Relaxed surfaces of NaZnBi (Pnma)

Miller indices refer to the conventional cell with roughly a = 7.7 Å, b = 4.6 Å, c = 8.3 Å. A slab's termination, or an adsorbate's site, needn't be the most stable one. Unless it was free, the lattice is the bulk crystal's, which may come from another functional.

A (101) slab (8 Bi, 8 Na and 8 Zn atoms), relaxed in r2SCAN+rVV10:
24
Lattice="4.6541 0 0 0 11.3312 0 0 0 24.0263" pbc="T T F"
Na 3.491 1.864 7.2
Bi 1.164 10.852 7.248
Na 1.164 7.692 7.618
Bi 1.164 3.995 8.344
Zn 3.491 5.388 8.429
Zn 3.491 10.224 8.616
Zn 1.164 1.297 9.444
Bi 3.491 7.64 9.942
Zn 1.164 6.067 10.509
Na 1.164 9.765 10.824
Bi 3.491 0.763 10.936
Na 3.491 3.909 11.089
Na 1.164 1.903 12.937
Bi 1.164 5.049 13.09
Na 3.491 7.378 13.202
Zn 3.491 11.076 13.517
Bi 1.164 9.503 14.084
Zn 3.491 4.515 14.582
Zn 1.164 6.919 15.411
Zn 1.164 0.423 15.597
Bi 3.491 1.816 15.683
Na 3.491 9.451 16.409
Na 1.164 3.948 16.827
Bi 3.491 6.291 16.779

A (013) slab (20 Bi, 20 Na and 20 Zn atoms), relaxed in r2SCAN+rVV10:
60
Lattice="7.9085 0 0 0 16.1492 0 0 0 25.0472" pbc="T T F"
Bi 2.205 0.47 7.429
Bi 1.749 8.545 7.429
Na 7.787 5.789 7.511
Na 4.076 13.864 7.511
Bi 5.54 3.428 7.838
Bi 6.323 11.502 7.838
Zn 4.758 0.864 8.247
Zn 2.86 3.02 8.229
Zn 7.105 8.939 8.247
Zn 1.094 11.095 8.229
Na 3.837 6.165 8.349
Na 0.117 14.24 8.349
Na 7.895 1.705 9.485
Na 3.968 9.779 9.485
Zn 1.192 7.508 9.974
Zn 2.762 15.582 9.974
Bi 1.536 4.619 10.073
Bi 2.418 12.693 10.073
Zn 6.529 4.542 10.181
Zn 5.334 12.617 10.181
Bi 6.163 7.382 10.284
Bi 5.7 15.456 10.284
Na 4.048 2.323 10.852
Na 7.815 10.398 10.852
Na 3.907 5.777 12.17
Na 0.047 13.852 12.17
Bi 1.657 0.573 12.288
Bi 2.297 8.648 12.288
Zn 6.735 0.725 12.488
Zn 5.128 8.8 12.488
Zn 1.174 3.299 12.559
Zn 2.781 11.373 12.559
Bi 6.251 3.451 12.759
Bi 5.611 11.525 12.759
Na 7.862 6.321 12.877
Na 4.001 14.396 12.877
Na 3.861 1.701 14.195
Na 0.094 9.775 14.195
Bi 2.209 4.717 14.763
Bi 1.745 12.791 14.763
Zn 2.575 7.556 14.866
Zn 1.38 15.631 14.866
Bi 5.491 7.48 14.974
Bi 6.372 15.554 14.974
Zn 5.146 4.591 15.073
Zn 6.716 12.665 15.073
Na 0.014 2.319 15.562
Na 3.94 10.394 15.562
Na 7.792 5.933 16.699
Na 4.071 14.008 16.699
Zn 5.048 1.004 16.818
Zn 3.151 3.16 16.8
Zn 6.815 9.078 16.818
Zn 0.803 11.234 16.8
Bi 2.368 0.596 17.209
Bi 1.586 8.671 17.209
Na 3.833 6.309 17.537
Na 0.121 14.384 17.537
Bi 5.703 3.554 17.619
Bi 6.16 11.628 17.619

A (201) slab (12 Bi, 12 Na and 12 Zn atoms), relaxed in r2SCAN+rVV10:
36
Lattice="4.6541 0 0 0 18.0543 0 0 0 24.744" pbc="T T F"
Bi 1.164 16.58 7.312
Na 1.164 2.292 7.962
Zn 3.491 17.759 8.088
Na 1.164 10.686 8.206
Zn 1.164 14.078 8.369
Bi 1.164 5.421 8.612
Bi 3.491 12.679 8.83
Na 3.491 7.555 9.482
Zn 3.491 4.344 9.675
Zn 1.164 17.838 10.038
Bi 3.491 1.498 10.134
Na 3.491 15.581 10.12
Zn 3.491 10.891 11.002
Bi 1.164 9.313 11.072
Zn 1.164 6.41 11.268
Na 1.164 12.985 11.44
Na 1.164 3.225 11.632
Bi 1.164 16.11 12.247
Bi 3.491 5.408 12.497
Na 3.491 0.239 13.112
Na 3.491 8.534 13.304
Zn 3.491 15.109 13.476
Zn 1.164 10.628 13.742
Bi 3.491 12.206 13.672
Bi 1.164 1.967 14.61
Na 1.164 5.937 14.624
Zn 3.491 3.681 14.706
Zn 1.164 17.175 15.069
Na 1.164 13.963 15.262
Bi 1.164 8.839 15.914
Bi 3.491 16.098 16.132
Zn 3.491 7.44 16.375
Na 3.491 10.833 16.538
Zn 1.164 3.76 16.656
Na 3.491 1.172 16.782
Bi 3.491 4.939 17.432

A (112) slab (16 Bi, 16 Na and 16 Zn atoms), relaxed in r2SCAN+rVV10:
48
Lattice="9.1763 0 0 -4.4553 11.4109 0 0 0 24.8988" pbc="T T F"
Bi 5.115 8.885 7.299
Bi 6.071 0.407 7.536
Na -1.502 10.863 7.719
Zn 7.717 2.452 7.877
Na 0.705 5.027 7.918
Na 4.283 2.966 8.448
Zn 4.559 6.527 8.444
Bi 1.118 1.962 8.493
Zn -2 7.78 8.649
Na 2.078 8.803 8.605
Bi 6.821 5.005 8.752
Zn 4.159 11.08 8.76
Zn 5.376 0.239 10.187
Bi 2.617 6.052 10.29
Bi -0.654 9.263 10.538
Na 7.623 2.401 10.833
Zn 1.832 3.369 10.773
Na 5.237 8.298 10.848
Zn 5.228 4.969 11.138
Na 1.746 0.298 11.356
Na -0.533 6.003 11.39
Bi 3.324 10.662 11.517
Bi 4.348 2.356 11.71
Zn 1.77 8.355 11.731
Bi 0.373 3.284 13.189
Zn -1.505 8.696 13.167
Bi 6.118 6.389 13.382
Na 2.975 5.342 13.543
Na 0.799 11.047 13.509
Zn 8.669 0.671 13.761
Zn 2.889 2.271 14.126
Na 6.275 3.239 14.065
Na 4.205 8.753 14.05
Bi 0.919 7.788 14.36
Bi -2.352 10.999 14.609
Zn -0.655 5.401 14.712
Bi 7.076 0.634 16.146
Zn 5.283 5.971 16.139
Zn 2.266 9.271 16.25
Na -1.812 8.247 16.293
Bi 3.603 3.678 16.405
Na 0.438 2.674 16.45
Zn 4.883 10.523 16.455
Na 4.016 0.613 16.981
Zn 6.181 3.188 17.022
Na 1.768 6.187 17.179
Bi -1.35 5.233 17.363
Bi 4.327 8.166 17.6

A (012) slab (16 Bi, 16 Na and 16 Zn atoms), relaxed in r2SCAN+rVV10:
48
Lattice="7.9085 0 0 0 12.3489 0 0 0 26.293" pbc="T T F"
Bi 5.638 10.971 7.48
Na 4.042 1.317 7.553
Bi 2.154 8.079 7.722
Zn 2.966 10.684 7.914
Na 4.099 5.519 8.285
Zn 4.71 8.651 8.496
Bi 6.233 3.157 9.003
Na 0.024 5.987 8.971
Bi 1.553 0.274 9.339
Zn 6.587 0.334 9.445
Zn 1.018 2.952 9.372
Na 7.884 9.703 9.531
Zn 2.71 7.582 10.417
Na 4.046 10.603 10.7
Bi 5.684 7.489 10.759
Bi 2.357 4.768 10.961
Zn 5.295 4.71 11.115
Na 3.939 1.833 11.203
Na 7.828 2.532 12.078
Zn 1.279 11.945 12.07
Bi 6.336 12.029 12.24
Bi 1.676 9.192 12.472
Zn 6.748 9.317 12.633
Na 0.048 6.282 12.822
Na 4.002 6.98 13.471
Zn 2.793 3.944 13.66
Bi 5.631 4.069 13.821
Bi 2.381 1.232 14.053
Zn 5.233 1.316 14.223
Na 3.874 10.729 14.215
Na 7.893 11.428 15.09
Zn 1.341 8.551 15.178
Bi 6.311 8.493 15.332
Bi 1.729 5.772 15.534
Na 0.092 2.658 15.592
Zn 6.664 5.679 15.876
Zn 2.633 0.578 16.848
Na 3.929 3.558 16.762
Zn 4.972 10.309 16.921
Bi 5.507 0.638 16.954
Na 3.979 7.274 17.322
Bi 2.279 10.104 17.29
Zn 0.756 4.61 17.797
Na 0.145 7.742 18.008
Zn 6.92 2.577 18.379
Bi 6.108 5.182 18.571
Na 0.087 11.944 18.74
Bi 1.684 2.29 18.813
